Relaxed structures: GaAs0.75P0.25/AlAs0.3125P0.6875 on AlAs0.5P0.5(001)

Each layer is strained to the substrate's lattice, and an alloy is one quasirandom cell.

Bulk GaAs0.75P0.25, strained in its (001) plane (12 As, 16 Ga and 4 P atoms), relaxed in r2SCAN+rVV10:
32
Lattice="7.8687 0 0 0 7.8687 0 0 0 11.2441" pbc="T T T"
Ga 3.945 0 0.692
Ga 3.985 3.935 0.729
Ga 7.816 3.943 0.741
Ga 7.859 7.862 0.7
As 1.974 3.943 2.119
P 5.893 3.943 2.121
As 1.974 7.86 2.12
As 5.896 7.86 2.123
Ga 1.969 1.969 3.535
Ga 5.898 2.012 3.477
Ga 5.86 5.858 3.518
Ga 2.015 5.899 3.575
As 3.956 1.973 4.932
As 7.846 1.975 4.93
P 3.96 5.894 4.932
As 7.85 5.894 4.929
Ga 3.981 3.977 6.322
Ga 3.988 7.824 6.315
Ga 7.815 7.866 6.35
Ga 7.823 3.937 6.362
As 1.976 3.94 7.716
P 5.893 3.942 7.718
As 1.974 7.862 7.717
P 5.894 7.861 7.718
Ga 1.973 1.975 9.138
Ga 5.892 1.967 9.051
Ga 1.967 5.893 9.145
Ga 5.901 5.902 9.062
As 3.957 1.976 10.53
As 7.843 1.977 10.53
As 3.957 5.894 10.529
As 7.845 5.893 10.529

Bulk AlAs0.3125P0.6875, strained in its (001) plane (16 Al, 5 As and 11 P atoms), relaxed in r2SCAN+rVV10:
32
Lattice="7.8687 0 0 0 7.8687 0 0 0 10.9689" pbc="T T T"
Al 3.982 0 0.638
Al 7.821 0.006 0.647
Al 3.937 3.934 0.663
Al 7.866 3.928 0.672
As 1.973 0.008 2.021
P 5.895 0.008 2.023
P 1.974 3.925 2.017
P 5.895 3.926 2.019
Al 5.899 5.905 3.345
Al 2.009 2.009 3.426
Al 5.861 1.964 3.381
Al 1.97 5.858 3.39
P 3.95 1.965 4.799
As 7.855 1.965 4.796
As 3.949 5.904 4.801
As 7.854 5.904 4.799
Al 3.937 0.041 6.208
Al 7.867 0.003 6.244
Al 3.982 3.893 6.181
Al 7.82 3.932 6.217
P 1.976 0.007 7.576
P 5.894 0.007 7.577
As 1.976 3.929 7.577
P 5.893 3.928 7.58
Al 5.901 1.97 8.925
Al 5.895 5.898 8.916
Al 1.967 1.926 8.969
Al 1.973 5.943 8.961
P 3.949 1.968 10.283
P 7.854 1.968 10.283
P 3.949 5.9 10.283
P 7.854 5.9 10.283

A superlattice of the two layers (24 Al, 27 As, 24 Ga and 21 P atoms), relaxed in r2SCAN:
96
Lattice="7.8687 0 0 0 7.8687 0 0 0 33.3203" pbc="T T T"
Ga 3.933 0.042 0.666
Ga 3.982 3.896 0.728
Ga 0.004 7.859 0.718
Ga 7.818 3.944 0.781
As 1.983 3.937 2.138
P 5.882 3.937 2.133
As 1.986 7.866 2.13
As 5.885 7.866 2.108
Ga 1.97 1.967 3.549
Ga 5.897 2.005 3.483
Ga 5.849 5.864 3.512
Ga 2.027 5.901 3.576
As 3.958 1.971 4.939
As 7.843 1.972 4.935
P 3.962 5.896 4.94
As 7.849 5.897 4.917
Ga 3.982 3.976 6.323
Ga 3.987 7.826 6.318
Ga 7.815 7.863 6.35
Ga 7.822 3.941 6.355
As 1.974 3.942 7.713
P 5.895 3.943 7.716
As 1.973 7.861 7.717
P 5.894 7.861 7.717
Ga 5.894 1.968 9.046
Ga 1.973 1.975 9.135
Ga 1.966 5.894 9.144
Ga 5.9 5.902 9.057
As 3.96 1.975 10.525
As 7.842 1.976 10.524
As 3.959 5.895 10.524
As 7.842 5.896 10.522
Ga 3.948 0 11.934
Ga 7.855 7.862 11.94
Ga 3.984 3.937 11.965
Ga 7.815 3.945 11.971
As 1.97 3.945 13.346
P 5.895 3.946 13.352
As 1.972 7.858 13.353
As 5.897 7.86 13.374
Ga 5.899 2.024 14.717
Ga 1.967 1.972 14.757
Ga 5.864 5.847 14.763
Ga 2.007 5.896 14.803
As 3.948 1.986 16.163
As 7.854 1.987 16.166
P 3.949 5.88 16.162
As 7.856 5.881 16.184
Al 3.982 7.825 17.514
Al 7.819 0.008 17.57
Al 7.868 3.927 17.632
Al 3.936 3.975 17.576
As 1.985 0.001 18.921
P 5.881 0.001 18.925
P 1.987 3.932 18.946
P 5.883 3.932 18.946
Al 2.021 2.003 20.331
Al 5.849 1.958 20.287
Al 1.972 5.864 20.308
Al 5.896 5.909 20.264
P 3.95 1.962 21.712
As 7.855 1.961 21.688
As 3.949 5.906 21.716
As 7.854 5.907 21.708
Al 3.937 0.041 23.117
Al 7.867 0.006 23.144
Al 3.983 3.892 23.086
Al 7.82 3.928 23.113
P 1.974 0.008 24.475
P 5.896 0.007 24.475
As 1.974 3.927 24.476
P 5.895 3.926 24.479
Al 5.902 1.968 25.82
Al 5.897 5.9 25.811
Al 1.967 1.925 25.863
Al 1.972 5.944 25.854
P 3.949 1.964 27.173
P 7.854 1.964 27.173
P 3.949 5.904 27.173
P 7.855 5.904 27.174
Al 3.981 0.001 28.502
Al 7.821 0.007 28.509
Al 3.939 3.933 28.51
Al 7.865 3.927 28.517
As 1.972 0.011 29.886
P 5.897 0.011 29.886
P 1.973 3.922 29.852
P 5.897 3.923 29.859
Al 5.863 1.976 31.235
Al 1.968 5.844 31.226
Al 5.9 5.893 31.186
Al 2.01 2.023 31.276
P 3.949 1.99 32.633
As 7.859 1.989 32.649
As 3.947 5.881 32.627
As 7.856 5.879 32.629
